Relaxed structures: I41/amd LuPO4(110) on R-3m Ba3V2O8(0001)

1 cell of LuPO4(110) on 1 of Ba3V2O8(0001), with [1-11] along [1-210]; the film is strained by +5.0% and −2.7% in the plane and −2.6% along its normal. The learned potential PET-MAD placed the film on the substrate, for up to three pairs of terminations. DFT then relaxed up to 6 Å on each side of the interface, with the rest of the substrate held and the rest of the film rigid, and the same atoms of each slab alone.

The interface (9 Ba, 8 Lu, 56 O, 8 P and 6 V atoms), relaxed in r2SCAN+rVV10:
87
Lattice="5.7508 0 0 -2.8754 4.9803 0 0 0 53.76" pbc="T T F"
Ba -2.87 4.979 7.177
O 2.853 0.064 7.626
O 4.268 2.442 7.636
O 1.503 2.477 7.639
V 2.876 1.658 8.227
O 2.874 4.974 9.643
Ba 0.001 3.327 9.717
O 2.877 1.642 9.939
V 0 0 11.354
O 0 1.615 11.921
O -1.476 4.173 11.921
O 1.476 4.173 11.921
Ba 2.875 1.66 12.495
Ba 0 3.32 14.126
O 1.399 0.808 14.701
O 4.352 0.808 14.701
O 2.875 3.365 14.701
V 0 0 15.284
O 0 3.32 16.729
Ba 2.875 1.66 16.858
O 0 0 16.988
V 0 3.32 18.433
O -1.399 2.512 19.016
O 1.399 2.512 19.016
O 0 4.936 19.016
Ba 0 0 19.59
Ba 2.875 1.66 21.222
O 0 1.705 21.796
O -1.399 4.128 21.796
O 1.399 4.128 21.796
V -0.001 3.318 22.364
Ba -0.035 0.205 23.984
O 0 3.15 24.035
O 3.129 1.208 24.139
V 2.767 1.73 25.745
O 2.74 3.405 25.823
O 1.23 1.148 26.161
Ba -0.091 3.504 26.569
O 3.881 1.124 26.962
O 1.563 3.99 28.509
O -1.704 3.253 28.585
Lu 4.164 1.1 29.266
P 2.78 3.616 29.337
O 2.491 2.317 30.142
O -2.752 4.905 30.172
O -0.368 2.338 30.75
O 0.108 4.859 30.726
Lu 1.315 1.12 31.639
P -0.125 3.603 31.584
O 1.102 3.243 32.439
O -1.34 3.982 32.447
O -0.337 0.745 33.106
O 2.976 1.494 33.1
Lu 2.755 3.609 33.934
P 4.194 1.12 33.958
O -1.337 2.361 34.823
O 1.1 4.863 34.828
O 1.536 2.361 35.365
O -1.776 4.862 35.362
P 1.316 1.121 36.231
Lu -0.12 3.611 36.257
O 2.538 0.781 37.086
O 0.094 1.463 37.084
O -1.775 3.269 37.722
O 1.534 3.952 37.725
Lu 4.192 1.119 38.554
P 2.756 3.61 38.579
O 2.538 2.373 39.448
O -2.775 4.852 39.443
O -0.338 2.372 39.983
O 0.098 4.851 39.986
Lu 1.318 1.121 40.878
P -0.121 3.611 40.851
O 1.092 3.247 41.715
O -1.335 3.975 41.714
O -0.346 0.73 42.362
O 2.982 1.509 42.361
P 4.192 1.119 43.209
Lu 2.755 3.61 43.251
O -1.267 2.367 44.053
O 1.026 4.854 44.055
O 1.704 2.349 44.813
O -1.948 4.867 44.812
Lu -0.118 3.609 45.456
P 1.315 1.118 45.722
O 2.47 0.525 46.523
O 0.16 1.711 46.522

The strained slab of I41/amd LuPO4(110) alone (8 Lu, 32 O and 8 P atoms), relaxed in r2SCAN+rVV10:
48
Lattice="5.7508 0 0 -2.8754 4.9803 0 0 0 32" pbc="T T F"
O 3.925 3.018 6.964
O 1.606 4.201 6.965
P 2.766 3.61 7.76
Lu 4.204 1.119 8.008
O 2.388 2.368 8.662
O -2.604 4.852 8.66
O -0.391 2.357 9.382
O 0.174 4.863 9.383
Lu 1.329 1.119 10.195
P -0.109 3.61 10.227
O 1.104 3.211 11.073
O -1.324 4.008 11.071
O -0.333 0.739 11.688
O 2.99 1.499 11.69
Lu 2.766 3.609 12.528
P 4.205 1.12 12.553
O -1.326 2.362 13.417
O 1.111 4.863 13.422
O 1.547 2.361 13.96
O -1.765 4.862 13.957
P 1.327 1.121 14.825
Lu -0.108 3.611 14.852
O 2.549 0.781 15.68
O 0.105 1.464 15.678
O -1.764 3.27 16.317
O 1.545 3.952 16.32
Lu 4.204 1.119 17.149
P 2.767 3.611 17.173
O 2.549 2.373 18.043
O -2.764 4.852 18.038
O -0.327 2.372 18.577
O 0.11 4.851 18.58
P -0.11 3.611 19.446
Lu 1.329 1.121 19.472
O 1.103 3.247 20.31
O -1.323 3.975 20.309
O -0.335 0.73 20.956
O 2.993 1.509 20.956
P 4.204 1.119 21.803
Lu 2.766 3.61 21.845
O -1.256 2.367 22.647
O 1.037 4.854 22.649
O 1.716 2.349 23.407
O -1.937 4.868 23.406
Lu -0.107 3.609 24.05
P 1.327 1.118 24.316
O 2.481 0.525 25.117
O 0.171 1.712 25.116
